Relaxed crystal structures

UIrSi (Cmcm), relaxed in r2SCAN:
{"group": "Cmcm", "cell": {"a": 4.12, "b": 7.416, "c": 7.501}, "sites": [["U", "4a", 0, 0, 0], ["Ir", "4c", 0, 0.3475, 0.25], ["Si", "4c", 0, 0.6736, 0.25]]}

UCoSi (Pnma), no spin, relaxed in r2SCAN:
{"group": "Pnma", "cell": {"a": 7.27, "b": 3.73, "c": 6.648}, "sites": [["U", "4c", -0.0054, 0.25, 0.1429], ["Co", "4c", 0.1194, 0.25, 0.572], ["Si", "4c", 0.8029, 0.25, 0.6138]]}

PaAuSi (I41md), relaxed in r2SCAN:
{"group": "I4_1md", "cell": {"a": 4.13, "c": 14.518}, "sites": [["Pa", "4a", 0, 0, 0], ["Au", "4a", 0, 0, 0.5831], ["Si", "4a", 0, 0, 0.417]]}

UOsSi (P63/mmc), relaxed in r2SCAN:
{"group": "P6_3/mmc", "cell": {"a": 4.252, "c": 7.023}, "sites": [["U", "2a", 0, 0, 0], ["Os", "2c", "1/3", "2/3", 0.25], ["Si", "2d", "1/3", "2/3", 0.75]]}

URhSi (P-62m), relaxed in r2SCAN:
{"group": "P-62m", "cell": {"a": 6.57, "c": 4.284}, "sites": [["U", "3g", 0.5494, 0, 0.5], ["Rh", "3f", 0.2425, 0, 0], ["Si", "2c", "1/3", "2/3", 0], ["Si", "1b", 0, 0, 0.5]]}

UOsSi (Pnma), relaxed in r2SCAN:
{"group": "Pnma", "cell": {"a": 6.838, "b": 4.238, "c": 7.446}, "sites": [["U", "4c", -0.013, 0.25, 0.2063], ["Os", "4c", 0.2227, 0.25, 0.5887], ["Si", "4c", 0.8207, 0.25, 0.584]]}
